Relaxed point defects in La4Bi2O9 (P1)

Each is one defect in a periodic cell, named by the atoms that it adds and removes. Nearby atoms may have rearranged, and its site needn't be the most stable one. Unless it was free, the lattice is the bulk crystal's, which may come from another functional.

Co in place of one Bi atom (Bi7CoLa16O36, atomic moments summing to 2 μB), loosely relaxed in r2SCAN:
60
Lattice="5.2116 -2.9928 8.7856 -6.417 -2.8743 8.8756 0.3817 -11.6773 0.1182" pbc="T T T"
O -0.842 -4.379 1.726
O -0.814 -10.182 1.76
Bi -1.641 -11.65 3.217
La 0.191 -8.555 3.202
La 0.228 -2.864 3.166
O -0.986 -6.81 4.379
O -0.555 -10.298 4.526
O -0.603 -13.013 4.554
O 0.87 -4.081 5.08
La -0.184 -5.846 6.399
La -0.134 -11.606 6.488
Bi -3.534 -2.989 6.543
Bi 2.268 -3.095 6.554
Bi -3.257 -8.868 6.656
Co 2.691 -8.785 7.35
O 4.053 -10.102 7.412
O 1.416 -7.472 7.365
O 4.004 -4.461 7.375
O -1.836 -4.374 7.375
O 3.995 -7.487 7.545
O 4.319 -13.072 7.648
O -1.662 -10.213 7.593
O -4.436 -13.08 7.677
O -1.565 -13.103 7.691
O 1.393 -13.145 7.707
O 1.44 -10.065 7.713
O -4.585 -7.241 7.686
O -1.562 -7.225 7.779
O -4.612 -4.217 7.948
O -4.438 -10.098 8.009
O 1.216 -4.345 7.981
La -0.224 -14.535 8.865
La 2.917 -11.672 8.929
La -6.144 -8.655 8.912
La -0.243 -8.629 9.024
La 2.756 -5.991 9.014
La -3.038 -5.822 8.995
La -2.872 -11.672 9.088
O 4.304 -10.197 10.349
O 1.073 -6.967 10.352
O -1.516 -4.424 10.355
O 4.036 -4.351 10.411
O -1.519 -10.188 10.454
O -1.266 -13.22 10.68
O -1.934 -7.429 10.728
O 1.613 -10.714 10.937
O -4.241 -4.935 11.094
O -4.14 -11.028 11.164
Bi 2.977 -9.016 11.57
Bi -2.399 -15.018 11.788
Bi -2.865 -9.235 11.776
La -0.452 -6.12 11.88
La -0.213 -11.613 12.033
O -1.436 -9.892 13.225
O -1.122 -15.81 13.284
O 0.198 -7.102 13.848
O 0.485 -12.785 13.941
La -0.63 -14.552 15.248
La -0.823 -8.739 15.205
La -0.854 -17.472 17.717

Co in place of one Bi atom (Bi7CoLa16O36, charge +2, atomic moments summing to 3.9 μB), loosely relaxed in r2SCAN:
60
Lattice="5.2116 -2.9928 8.7856 -6.417 -2.8743 8.8756 0.3817 -11.6773 0.1182" pbc="T T T"
O -1.035 -1.45 1.52
O -0.771 -10.285 1.788
O -0.764 -4.383 1.885
La 0.277 -2.74 3.137
La 0.286 -8.729 3.213
O -0.952 -6.89 4.368
O -0.724 -12.864 4.45
O 1.048 -3.967 5.037
O 0.809 -9.779 5.198
La -0.192 -5.874 6.385
La -0.091 -11.646 6.458
Bi -3.596 -3.021 6.524
Bi 2.427 -8.951 6.607
Bi -3.348 -8.885 6.571
Bi 2.327 -3.095 6.62
O 3.955 -4.467 7.389
O -1.783 -4.429 7.367
O 4.147 -10.364 7.466
O -1.72 -10.236 7.484
O 4.201 -13.305 7.581
O 1.385 -13.226 7.644
O -4.49 -13.12 7.604
O -4.581 -7.294 7.648
O -1.676 -7.286 7.615
O 1.219 -7.368 7.668
O 4.115 -7.37 7.653
O -1.53 -13.097 7.827
O -4.483 -10.143 7.913
O 1.203 -4.356 7.941
O -4.602 -4.308 7.926
O 1.355 -10.215 7.994
La -0.615 -2.943 8.742
La -0.438 -8.778 8.866
La -6.196 -8.705 8.924
La -3.002 -5.886 8.875
La -5.964 -14.52 8.991
La 2.926 -11.759 9.036
La -3.006 -11.691 9.023
La 2.79 -5.969 9.006
O -1.59 -4.504 10.264
O -1.524 -10.326 10.405
O 4.27 -10.263 10.353
O -1.631 -7.439 10.628
O -1.806 -13.541 10.923
O -4.223 -10.802 11.08
O 1.529 -5.141 11.095
O 1.661 -10.974 11.169
O -4.237 -4.308 11.156
Co -2.263 -15.181 11.519
Bi 3 -9.186 11.623
Bi 3.225 -15.084 11.704
Bi -2.772 -9.209 11.714
La -0.473 -5.868 11.969
La -0.318 -11.754 12.054
O -1.445 -15.65 13.056
O -1.449 -10.001 13.216
O 0.367 -12.9 13.889
O 0.093 -6.929 13.925
La -0.732 -14.568 15.18
La -0.866 -8.806 15.216

Co in place of one Bi atom (Bi7CoLa16O36, charge +4, atomic moments summing to 1.9 μB), loosely relaxed in r2SCAN:
60
Lattice="5.2116 -2.9928 8.7856 -6.417 -2.8743 8.8756 0.3817 -11.6773 0.1182" pbc="T T T"
O -1.007 -4.462 1.692
O -0.792 -10.289 1.921
La 0.112 -2.911 3.133
La 0.364 -8.644 3.165
O -0.515 -12.591 4.379
O -0.959 -7.065 4.38
O 0.672 -4.063 5.083
O 2.145 -8.814 5.468
La -0.236 -5.976 6.355
La -0.121 -11.823 6.518
Bi 2.15 -3.169 6.483
Bi -3.435 -8.941 6.612
Bi -3.534 -3.125 6.84
Co 2.542 -8.838 7.063
O -1.971 -4.479 7.344
O 3.941 -4.519 7.342
O 3.921 -10.122 7.391
O 3.889 -7.567 7.422
O -1.67 -13.401 7.518
O -1.649 -10.411 7.519
O -4.441 -13.221 7.568
O 4.273 -13.063 7.678
O 1.375 -10.163 7.652
O 1.344 -7.56 7.703
O -4.678 -7.348 7.669
O -1.625 -7.339 7.733
O 1.297 -13.246 7.762
O 1.115 -4.472 7.842
O -4.534 -10.219 7.949
O -4.697 -4.351 8.062
La 5.47 -14.611 8.842
La 5.374 -8.869 8.832
La -0.383 -8.88 8.881
La -0.554 -3.048 8.88
La 2.856 -11.715 8.967
La 2.715 -5.921 8.991
La -2.962 -11.712 9.09
La -3.069 -6.031 9.063
O -1.698 -4.493 10.324
O 4.087 -4.434 10.3
O -1.622 -10.258 10.404
O 4.306 -10.331 10.386
O -1.384 -13.26 10.561
O -1.555 -7.452 10.713
O 1.523 -10.713 10.876
O 1.372 -4.967 10.859
O -4.279 -10.851 10.961
O -4.28 -5.193 11.152
Bi 3 -9.198 11.639
Bi -2.627 -15.1 11.71
Bi 3.256 -14.956 11.701
Bi -2.764 -9.057 11.701
La -0.316 -11.645 11.97
La -0.38 -5.808 11.977
O -1.305 -9.662 13.125
O -1.313 -15.78 13.228
O 0.298 -12.73 13.937
O 0.783 -6.774 13.918
La -0.771 -14.558 15.186
La -0.912 -8.865 15.251

Co in place of one Bi atom (Bi7CoLa16O36, charge -2, atomic moments summing to 3.5 μB), loosely relaxed in r2SCAN:
60
Lattice="5.2116 -2.9928 8.7856 -6.417 -2.8743 8.8756 0.3817 -11.6773 0.1182" pbc="T T T"
O -0.887 -1.541 1.497
O -0.59 -10.237 1.846
La 0.138 -3.138 3.032
La 0.33 -8.69 3.244
O -0.476 -12.884 4.345
O -1.015 -6.983 4.424
O 0.807 -4.189 4.998
O 0.957 -9.805 5.184
La -0.079 -11.678 6.36
La -0.252 -5.854 6.385
Bi -3.341 -8.853 6.539
Bi 2.232 -3.072 6.497
Bi 2.511 -8.905 6.645
Bi -3.59 -3.01 6.59
O -1.843 -4.417 7.347
O -4.568 -7.255 7.367
O 3.884 -4.422 7.355
O -1.604 -10.298 7.525
O 4.165 -10.275 7.506
O 1.339 -13.178 7.635
O 4.226 -13.169 7.621
O -4.457 -13.074 7.72
O -1.574 -13.15 7.723
O -1.727 -7.347 7.658
O 1.219 -7.33 7.652
O 4.144 -7.291 7.751
O 1.131 -4.329 7.872
O 1.413 -10.169 7.993
O -4.389 -10.049 7.993
O -4.627 -4.251 8.023
La -0.647 -2.941 8.743
La 5.542 -14.598 8.846
La -0.404 -8.775 8.847
La 2.941 -11.76 9.012
La -2.905 -11.66 9.036
La -3.094 -5.977 9.01
La 2.725 -5.868 9.018
La -6.1 -8.532 9.071
O -1.786 -4.411 10.338
O -1.552 -10.181 10.423
O 4.253 -10.24 10.406
O -4.768 -6.946 10.383
O -1.482 -7.384 10.631
O -1.517 -13.201 10.725
O 3.868 -7.493 10.695
O 1.618 -11.087 11.083
O -4.193 -10.749 11.107
O 1.527 -5.165 11.125
Bi 3.267 -15.028 11.693
Bi 2.88 -9.281 11.684
Bi -2.853 -9.02 11.662
Co -1.594 -14.689 11.752
La -0.471 -5.78 11.995
La -0.378 -11.598 12.077
O -1.606 -9.847 13.23
O -1.219 -15.592 13.251
O 0.048 -6.934 13.946
O 0.178 -12.659 14.001
La -0.906 -8.744 15.222
La -0.696 -14.505 15.289

Co in place of one Bi atom (Bi7CoLa16O36, charge -1, atomic moments summing to 2.9 μB), loosely relaxed in r2SCAN:
60
Lattice="5.2116 -2.9928 8.7856 -6.417 -2.8743 8.8756 0.3817 -11.6773 0.1182" pbc="T T T"
O -0.959 -1.481 1.525
O -0.708 -10.283 1.831
La 0.143 -3.171 3.04
La 0.328 -8.709 3.226
O -0.98 -7.007 4.418
O -0.614 -12.9 4.462
O 0.781 -4.165 5.002
O 0.932 -9.835 5.159
La -0.259 -5.858 6.381
La -0.034 -11.676 6.454
Bi -3.329 -8.84 6.549
Bi 2.237 -3.066 6.516
Bi 2.505 -8.903 6.617
Bi -3.578 -3.016 6.584
O -4.576 -7.251 7.355
O -1.851 -4.425 7.351
O 3.895 -4.411 7.365
O -1.597 -10.303 7.516
O 4.16 -10.254 7.482
O 4.237 -13.161 7.615
O 1.217 -7.332 7.646
O -1.558 -13.154 7.744
O 1.365 -13.193 7.717
O -4.453 -13.063 7.7
O -1.729 -7.346 7.665
O 4.138 -7.286 7.72
O 1.143 -4.328 7.88
O 1.409 -10.167 7.974
O -4.386 -10.033 7.999
O -4.632 -4.244 8.013
La -0.664 -2.966 8.764
La -0.407 -8.768 8.856
La -2.903 -11.663 9.037
La 2.956 -11.731 9.011
La -3.102 -5.977 9.01
La 2.717 -5.892 8.974
La -6.103 -8.525 9.051
O -1.546 -10.191 10.417
O 4.276 -10.227 10.406
O -4.8 -6.923 10.384
O -1.816 -4.424 10.352
O -1.489 -7.387 10.639
O -1.499 -13.205 10.737
O 3.85 -7.466 10.689
O 1.505 -5.01 11.047
O 1.632 -11.061 11.074
O -4.192 -10.791 11.11
Bi 3.349 -15.088 11.742
Bi 2.896 -9.288 11.699
Bi -2.849 -9.051 11.661
Co -1.602 -14.693 11.761
La -0.475 -5.777 11.977
La -0.361 -11.6 12.076
O -1.194 -15.611 13.248
O -1.599 -9.861 13.228
O 0.079 -6.926 13.92
O 0.272 -12.72 13.955
La -0.895 -8.734 15.201
La -0.689 -14.493 15.275
La -0.856 -17.451 17.685

Co in place of one Bi atom (Bi7CoLa16O36, charge +1, atomic moments summing to 2.9 μB), loosely relaxed in r2SCAN:
60
Lattice="5.2116 -2.9928 8.7856 -6.417 -2.8743 8.8756 0.3817 -11.6773 0.1182" pbc="T T T"
O -0.846 -10.166 1.749
O -0.827 -4.366 1.706
Bi -1.67 -11.637 3.222
La 0.177 -8.549 3.207
La 0.223 -2.845 3.164
O -1.005 -6.791 4.368
O -0.546 -10.315 4.52
O -0.67 -13.03 4.561
O 0.844 -4.044 5.093
La -0.226 -5.8 6.376
La -0.163 -11.649 6.473
Bi -3.519 -2.981 6.533
Bi 2.268 -3.102 6.559
Bi -3.258 -8.877 6.66
O 1.469 -7.527 7.316
O 4.014 -10.061 7.409
Co 2.682 -8.795 7.366
O 4.022 -4.484 7.392
O -1.834 -4.366 7.369
O 4.334 -13.059 7.648
O -1.646 -10.22 7.602
O 3.967 -7.539 7.554
O -4.429 -13.078 7.669
O -1.563 -13.109 7.699
O 1.402 -13.143 7.708
O 1.48 -10.044 7.707
O -4.593 -7.248 7.697
O -1.536 -7.211 7.78
O -4.604 -4.214 7.931
O -4.441 -10.107 8.012
O 1.217 -4.364 7.979
La -0.218 -14.535 8.882
La -6.104 -8.666 8.944
La 2.935 -11.716 8.965
La 2.779 -5.955 9.043
La -3.039 -5.812 8.999
La -2.873 -11.676 9.103
La -0.298 -8.627 9.067
O 4.3 -10.195 10.333
O 1.082 -6.97 10.311
O -1.516 -4.426 10.356
O 4.016 -4.337 10.415
O -1.529 -10.188 10.471
O -1.273 -13.219 10.686
O -1.91 -7.437 10.716
O 1.604 -10.711 10.915
O -4.247 -4.917 11.086
O -4.167 -10.985 11.157
Bi 2.964 -9.01 11.547
Bi -2.39 -15.019 11.801
Bi -2.87 -9.229 11.798
La -0.434 -6.112 11.874
La -0.216 -11.616 12.04
O -1.452 -9.911 13.244
O -1.089 -15.827 13.279
O 0.217 -7.121 13.831
O 0.503 -12.792 13.946
La -0.599 -14.579 15.228
La -0.794 -8.722 15.19
La -0.837 -17.473 17.717

Co in place of one Bi atom (Bi7CoLa16O36, charge +3, atomic moments summing to 2.9 μB), loosely relaxed in r2SCAN:
60
Lattice="5.2116 -2.9928 8.7856 -6.417 -2.8743 8.8756 0.3817 -11.6773 0.1182" pbc="T T T"
O -0.845 -4.385 1.73
Bi -1.72 -11.647 3.241
La 0.144 -8.539 3.213
La 0.207 -2.85 3.186
O -1.008 -6.801 4.389
O -0.641 -13.004 4.549
O -0.644 -10.28 4.55
O 0.822 -4.046 5.126
La -0.164 -11.61 6.427
La -0.224 -5.857 6.368
Bi 2.225 -3.112 6.554
Bi -3.266 -8.932 6.67
Bi -3.519 -3.028 6.841
Co 2.724 -8.785 7.342
O 1.525 -7.512 7.309
O -1.939 -4.359 7.334
O 4.039 -10.061 7.409
O 4.04 -4.502 7.376
O -1.702 -13.27 7.53
O -4.431 -13.166 7.624
O 1.501 -10.031 7.628
O 4.037 -7.536 7.56
O 1.344 -13.143 7.705
O 4.337 -13.019 7.66
O -1.632 -10.291 7.672
O -4.562 -7.29 7.763
O -1.472 -7.203 7.863
O -4.46 -10.182 7.984
O 1.194 -4.371 7.993
O -4.643 -4.265 8.093
La 5.466 -14.587 8.894
La -0.166 -14.541 8.909
La 2.9 -11.685 8.954
La -6.091 -8.736 9.009
La 2.785 -5.97 9.05
La -0.229 -8.682 9.121
La -3.004 -5.926 9.107
La -2.891 -11.631 9.186
O 4.236 -10.206 10.36
O 1.092 -6.975 10.357
O -1.43 -4.46 10.359
O 3.986 -4.349 10.419
O -1.58 -10.162 10.521
O 4.294 -13.169 10.559
O -1.226 -13.149 10.557
O 1.491 -10.553 10.799
O -1.884 -7.42 10.813
O -4.244 -10.846 11.082
O -4.181 -4.967 11.175
Bi 2.953 -8.958 11.571
Bi -2.363 -15.078 11.794
Bi -2.852 -9.147 11.866
La -0.351 -6.086 11.896
La -0.186 -11.557 12.007
O -1.249 -9.671 13.233
O -1.09 -15.885 13.282
O 0.497 -12.742 13.942
O 0.785 -6.795 13.959
La -0.629 -14.565 15.197
La -0.781 -8.804 15.318

Co in place of one Bi atom (Bi7CoLa16O36, charge -4), loosely relaxed in r2SCAN:
60
Lattice="5.2116 -2.9928 8.7856 -6.417 -2.8743 8.8756 0.3817 -11.6773 0.1182" pbc="T T T"
O -0.955 -1.469 1.491
O -0.654 -10.221 1.79
La 0.095 -3.133 3.039
La 0.317 -8.697 3.23
O -0.612 -12.854 4.398
O -1.037 -6.99 4.447
O 0.723 -4.156 5.002
O 0.822 -9.75 5.215
La -0.06 -11.669 6.417
La -0.275 -5.837 6.423
Bi -3.599 -2.998 6.532
Bi 2.205 -3.035 6.514
Bi 2.529 -8.942 6.618
Bi -3.329 -8.817 6.585
O -1.913 -4.41 7.282
O 3.901 -4.43 7.323
O -4.551 -7.213 7.398
O 4.192 -13.182 7.599
O -1.606 -13.14 7.588
O -1.558 -10.293 7.568
O 4.165 -10.251 7.562
O 1.342 -13.17 7.701
O -4.487 -13.057 7.704
O 1.235 -7.34 7.654
O 4.159 -7.304 7.72
O -1.68 -7.296 7.751
O 1.127 -4.327 7.9
O 1.412 -10.181 7.993
O -4.374 -9.99 8.046
O -4.645 -4.223 7.996
La -0.36 -14.578 8.933
La -0.401 -8.779 8.902
La 2.733 -5.895 8.95
La 2.946 -11.759 9.041
La -2.888 -11.698 9.042
La -6.094 -8.529 9.084
La -3.087 -5.924 9.05
O -1.705 -4.457 10.289
O -1.546 -10.211 10.449
O 4.26 -10.223 10.435
O -4.831 -6.865 10.395
O -1.603 -13.197 10.474
O 3.849 -7.485 10.678
O -1.55 -7.43 10.693
O 1.637 -11.103 11.09
O -4.229 -10.77 11.105
O 1.663 -5.203 11.136
Bi 3.246 -15.09 11.687
Bi 2.841 -9.308 11.705
Bi -2.82 -9.077 11.714
Co -1.295 -14.596 11.815
La -0.453 -5.707 11.931
La -0.444 -11.846 12.023
O -0.959 -15.65 13.284
O -1.62 -9.963 13.261
O 0.083 -7.021 13.865
O 0.317 -12.619 14.06
La -0.715 -14.477 15.205
La -0.874 -8.753 15.166
La -0.867 -17.446 17.665

Co in place of one Bi atom (Bi7CoLa16O36, charge -3, atomic moments summing to 1.4 μB), loosely relaxed in r2SCAN:
60
Lattice="5.2116 -2.9928 8.7856 -6.417 -2.8743 8.8756 0.3817 -11.6773 0.1182" pbc="T T T"
O -0.875 -1.551 1.487
O -0.58 -10.225 1.837
La 0.125 -3.141 3.037
La 0.335 -8.692 3.242
O -0.465 -12.88 4.34
O -1.016 -6.981 4.431
O 0.802 -4.191 5.002
O 0.948 -9.793 5.195
La -0.079 -11.678 6.368
La -0.262 -5.843 6.4
Bi 2.216 -3.065 6.514
Bi -3.352 -8.841 6.55
Bi -3.614 -3.008 6.55
Bi 2.516 -8.902 6.653
O -1.891 -4.411 7.283
O 3.876 -4.425 7.347
O -4.568 -7.241 7.368
O -1.576 -10.295 7.546
O 4.16 -10.273 7.514
O 4.209 -13.176 7.628
O -1.602 -13.149 7.633
O 1.333 -13.162 7.652
O -4.469 -13.072 7.731
O -1.711 -7.322 7.685
O 1.223 -7.324 7.662
O 4.143 -7.294 7.755
O 1.118 -4.323 7.886
O 1.419 -10.155 8.013
O -4.374 -10.031 8.016
O -4.643 -4.246 8.003
La 5.54 -14.596 8.844
La -0.712 -2.926 8.765
La -0.41 -8.764 8.869
La 2.938 -11.761 9.021
La -2.88 -11.678 9.036
La -3.092 -5.958 9.023
La 2.723 -5.864 9.017
La -6.094 -8.534 9.069
O -1.736 -4.452 10.27
O -1.546 -10.184 10.437
O 4.254 -10.237 10.412
O -4.79 -6.931 10.384
O -1.459 -13.161 10.575
O 3.852 -7.501 10.698
O -1.514 -7.405 10.659
O 1.631 -11.114 11.106
O -4.195 -10.767 11.108
O 1.568 -5.177 11.146
Bi 3.257 -15.043 11.702
Bi 2.869 -9.296 11.693
Bi -2.845 -9.033 11.676
Co -1.496 -14.64 11.78
La -0.501 -5.72 11.977
La -0.403 -11.679 12.054
O -1.623 -9.896 13.238
O -1.141 -15.634 13.305
O 0.023 -6.971 13.91
O 0.194 -12.61 14.054
La -0.905 -8.748 15.201
La -0.698 -14.514 15.264

V in place of one La atom (Bi8La15O36V, charge +2), loosely relaxed in r2SCAN:
60
Lattice="5.2116 -2.9928 8.7856 -6.417 -2.8743 8.8756 0.3817 -11.6773 0.1182" pbc="T T T"
La 0.451 -11.448 0.246
O -1.086 -1.334 1.66
O -0.939 -4.56 1.867
O -0.952 -10.17 2.204
Bi -1.643 -6.595 2.937
V 0.378 -9.48 3.071
La 0.152 -2.937 3.232
O -0.018 -7.935 3.847
O 0.726 -10.539 4.36
O -1.372 -1.491 4.514
O 0.854 -4.167 5.067
La -0.178 -11.736 6.416
La -0.147 -5.735 6.523
Bi 2.521 -8.677 6.552
Bi 2.332 -3.029 6.597
Bi -3.528 -2.932 6.567
Bi -3.385 -8.813 6.657
O 4.04 -10.123 7.267
O -1.686 -10.259 7.469
O 3.968 -7.304 7.506
O -1.761 -4.398 7.494
O 3.99 -4.355 7.547
O 1.348 -13.141 7.637
O -4.445 -13.036 7.558
O -4.629 -7.163 7.641
O 1.278 -10.106 7.665
O -1.683 -7.274 7.704
O -1.581 -13.127 7.793
O 4.255 -13.084 7.822
O 1.217 -7.293 7.759
O 1.211 -4.308 7.956
O -4.593 -4.128 8.039
O -4.454 -10.04 8.064
La -0.433 -8.781 8.823
La 2.812 -11.569 8.878
La -0.214 -14.529 8.998
La -3.073 -5.769 8.994
La -2.962 -11.766 9.069
La 2.759 -5.834 9.051
O 4.449 -10.36 10.05
O -1.765 -10.204 10.44
O -1.717 -4.316 10.393
O -1.255 -13.116 10.754
O -4.745 -12.481 10.775
O -1.655 -7.389 10.778
O 1.739 -10.646 11.027
O 1.45 -5.123 11.087
O -4.316 -5.051 11.15
Bi -2.761 -8.901 11.723
Bi -2.684 -14.919 11.759
Bi 3.108 -15.198 11.919
La -0.248 -11.511 12.052
La -0.553 -5.721 12.075
O -1.452 -9.594 13.182
O -1.456 -15.67 13.332
O 0.276 -12.665 13.976
O 0.031 -6.792 13.987
La -0.722 -14.507 15.249
La -0.849 -8.554 15.273
La -1.035 -11.573 17.611

V in place of one La atom (Bi8La15O36V), loosely relaxed in r2SCAN:
60
Lattice="5.2116 -2.9928 8.7856 -6.417 -2.8743 8.8756 0.3817 -11.6773 0.1182" pbc="T T T"
O -0.812 -4.093 1.759
O -0.65 -10.084 2.487
V 0.924 -9.9 3.18
La 0.103 -2.643 3.237
O 1.195 -8.436 3.978
O 1.22 -11.212 4.289
O -1.255 -12.921 4.589
O 0.784 -3.919 5.121
La -0.141 -11.754 6.417
Bi 2.602 -8.656 6.505
La -0.195 -5.724 6.463
Bi -3.48 -2.983 6.488
Bi 2.306 -3.01 6.586
Bi -3.41 -8.833 6.754
O -4.4 -13.067 7.446
O 4.104 -10.121 7.4
O -1.619 -10.302 7.508
O -1.741 -4.41 7.506
O 4.028 -4.371 7.47
O 1.31 -10.098 7.554
O 1.238 -7.267 7.558
O 4.029 -7.311 7.558
O -1.52 -13.188 7.742
O 1.38 -13.127 7.675
O -4.618 -7.198 7.722
O -1.619 -7.267 7.77
O 1.209 -4.309 7.908
O 4.321 -12.995 7.954
O -4.558 -4.167 7.964
O -4.478 -10.085 8.158
La 2.797 -11.459 8.944
La -0.316 -8.84 8.879
La 5.34 -8.685 8.916
La -0.165 -14.547 9.019
La -2.899 -11.836 9.027
La -3.04 -5.79 9.008
La 2.769 -5.84 9.048
La -5.912 -14.362 9.053
O 3.951 -9.942 10.272
O -1.688 -4.328 10.402
O 4.042 -4.154 10.386
O -1.946 -10.192 10.464
O 1.119 -10.486 10.646
O -1.224 -13.096 10.695
O -4.427 -13.015 10.652
O -1.723 -7.375 10.823
O 1.387 -4.938 11.018
O -4.318 -4.947 11.119
Bi 2.531 -8.71 11.298
Bi -2.904 -8.874 11.739
Bi 3.01 -14.955 11.787
Bi -2.653 -14.927 11.797
La -0.39 -11.466 12.039
La -0.507 -5.736 12.064
O -1.616 -9.58 13.212
O -1.381 -15.737 13.375
O 0.141 -6.918 13.9
O 0.27 -12.604 14.028
La -0.722 -14.491 15.302
La -0.825 -8.61 15.272

V in place of one La atom (Bi8La15O36V, charge +1, atomic moments summing to 0.6 μB), loosely relaxed in r2SCAN:
60
Lattice="5.2116 -2.9928 8.7856 -6.417 -2.8743 8.8756 0.3817 -11.6773 0.1182" pbc="T T T"
La 0.156 -5.689 0.103
O -0.907 -4.166 1.803
O -0.67 -10.12 2.501
V 0.904 -9.911 3.186
La 0.109 -2.646 3.245
O 1.15 -8.46 4.012
O 1.22 -11.237 4.279
O -1.246 -12.948 4.588
O 0.774 -3.925 5.108
La -0.151 -11.745 6.403
Bi 2.588 -8.651 6.519
La -0.159 -5.718 6.484
Bi -3.478 -2.967 6.496
Bi 2.299 -2.981 6.574
Bi -3.434 -8.826 6.719
O -4.413 -13.053 7.437
O 4.095 -10.108 7.42
O -1.642 -10.281 7.494
O -1.731 -4.41 7.488
O 4.015 -4.356 7.459
O 1.302 -10.098 7.572
O 1.25 -7.278 7.649
O 4.037 -7.306 7.572
O -1.527 -13.168 7.74
O 1.374 -13.105 7.679
O -1.631 -7.263 7.721
O -4.624 -7.193 7.723
O 4.299 -12.981 7.937
O 1.211 -4.293 7.904
O -4.565 -4.157 7.967
O -4.487 -10.071 8.135
La 2.791 -11.472 8.921
La -0.373 -8.829 8.859
La -0.185 -14.539 9.01
La -2.916 -11.831 9.026
La -3.031 -5.769 8.992
La 2.781 -5.798 9.026
La -5.912 -14.343 9.051
O 4.023 -9.997 10.308
O -1.945 -10.183 10.446
O -1.685 -4.322 10.402
O 4.06 -4.178 10.384
O -1.209 -13.064 10.679
O -4.433 -13.013 10.66
O 1.181 -10.349 10.7
O -1.697 -7.378 10.798
O 1.405 -5.006 11.015
O -4.319 -4.98 11.114
Bi 2.71 -8.814 11.39
Bi -2.887 -8.849 11.723
Bi 3.007 -14.999 11.785
Bi -2.668 -14.938 11.807
La -0.404 -11.447 12.031
La -0.514 -5.741 12.071
O -1.619 -9.576 13.205
O -1.398 -15.758 13.388
O 0.178 -6.945 13.889
O 0.244 -12.586 14.001
La -0.733 -14.485 15.28
La -0.823 -8.6 15.267

V in place of one La atom (Bi8La15O36V, charge -2, atomic moments summing to 1.3 μB), relaxed in r2SCAN:
60
Lattice="5.2116 -2.9928 8.7856 -6.417 -2.8743 8.8756 0.3817 -11.6773 0.1182" pbc="T T T"
O -0.846 -4.347 1.811
La 0.118 -2.606 3.044
La 0.236 -8.827 3.102
O -0.456 -12.508 4.283
O -0.899 -6.966 4.345
O 0.78 -3.89 5.009
O 0.974 -9.727 5.083
Bi -3.438 -2.795 6.014
La -0.255 -5.827 6.323
La -0.084 -11.471 6.443
Bi 2.267 -3.209 6.421
Bi 2.533 -8.891 6.474
O 3.532 -4.924 6.595
Bi -3.052 -8.862 6.747
O 1.299 -7.302 7.308
O -1.848 -4.477 7.433
O 4.264 -10.589 7.471
O -1.736 -13.033 7.552
O -1.573 -10.133 7.698
O 4.172 -7.493 7.683
O -1.649 -7.337 7.698
O 1.298 -12.973 7.751
O -4.362 -10.273 7.844
O -4.505 -7.302 7.761
O 1.457 -10.043 7.912
O 1.151 -4.278 7.911
O -4.995 -4.088 8.119
La -0.311 -14.461 8.756
La 2.762 -5.983 8.826
La -6.111 -8.817 8.885
La -3.03 -5.81 8.99
V -6.057 -3 8.996
La 2.809 -11.683 9.102
La -0.158 -8.609 9.132
La -2.891 -11.683 9.267
O 4.511 -4.222 9.754
O -4.731 -13.608 10.109
O 4.261 -10.2 10.348
O 1.099 -6.891 10.261
O -1.549 -4.312 10.341
O -1.29 -13.036 10.52
O -1.602 -10.116 10.512
O -1.858 -7.334 10.69
O 1.483 -10.443 10.827
O 3.615 -13.02 11.026
O -4.32 -10.548 11.018
O -4.194 -4.998 11.134
Bi 3.077 -8.973 11.618
Bi -2.511 -15.027 11.786
Bi -2.868 -9.058 11.844
La -0.357 -5.965 11.838
La -0.231 -11.566 11.996
Bi 2.87 -14.477 12.525
O -1.401 -15.997 13.326
O -1.516 -9.988 13.28
O 0.055 -13.068 13.675
O 0.197 -7.158 13.735
La -0.585 -14.632 15.12
La -0.857 -8.759 15.195
O -1.32 -16.626 16.821

V in place of one La atom (Bi8La15O36V, charge -1, atomic moments summing to 0.9 μB), loosely relaxed in r2SCAN:
60
Lattice="5.2116 -2.9928 8.7856 -6.417 -2.8743 8.8756 0.3817 -11.6773 0.1182" pbc="T T T"
O -0.806 -7.512 1.564
O -0.883 -4.56 1.909
La -0.014 -2.652 2.929
La 0.504 -8.988 3.122
O -0.847 -12.696 4.321
O -0.751 -7.127 4.371
O 0.586 -3.851 4.947
O 0.934 -9.913 5.116
La -0.305 -5.806 6.349
Bi 2.135 -3.114 6.27
La -0.174 -11.618 6.427
O 3.393 -4.853 6.472
Bi -3.613 -2.928 6.497
Bi 2.436 -8.833 6.615
Bi -3.417 -8.872 6.703
O 4.099 -10.392 7.401
O -1.924 -4.413 7.447
O -1.736 -10.211 7.525
O -1.779 -7.251 7.645
O 1.133 -7.256 7.593
O -4.529 -13.178 7.677
O -1.666 -13.097 7.72
O 1.263 -13.031 7.658
O 4.003 -7.392 7.715
O -4.668 -7.267 7.781
O 1.068 -4.221 7.795
O 1.358 -10.089 7.987
O -4.803 -4.048 8.026
O -4.484 -10.154 8.079
O 4.519 -13.458 8.209
La 5.344 -8.822 8.838
La 2.749 -5.64 8.797
La -0.298 -14.514 8.882
La 2.838 -11.798 8.917
La -0.468 -8.686 8.859
V -5.674 -14.375 8.959
La -3.111 -5.804 9.008
La -2.98 -11.782 9.208
O 4.606 -4.345 9.409
O -5.044 -13.581 10.37
O -1.505 -10.211 10.442
O -1.7 -4.333 10.381
O -1.569 -7.357 10.628
O -1.406 -13.183 10.687
O 1.76 -11.062 11.033
O 1.55 -5.206 10.985
O -4.259 -5.147 11.19
O -4.047 -10.825 11.395
Bi 3.179 -9.363 11.657
Bi -2.694 -15.018 11.779
Bi -2.681 -9.137 11.84
La -0.21 -11.711 12.029
La -0.514 -5.824 12.032
Bi 2.357 -15.18 12.43
O -1.32 -9.951 13.267
O -1.483 -15.823 13.356
O 0.063 -6.998 13.908
O 0.336 -12.919 13.963
La -0.66 -14.656 15.27
La -0.954 -8.679 15.282
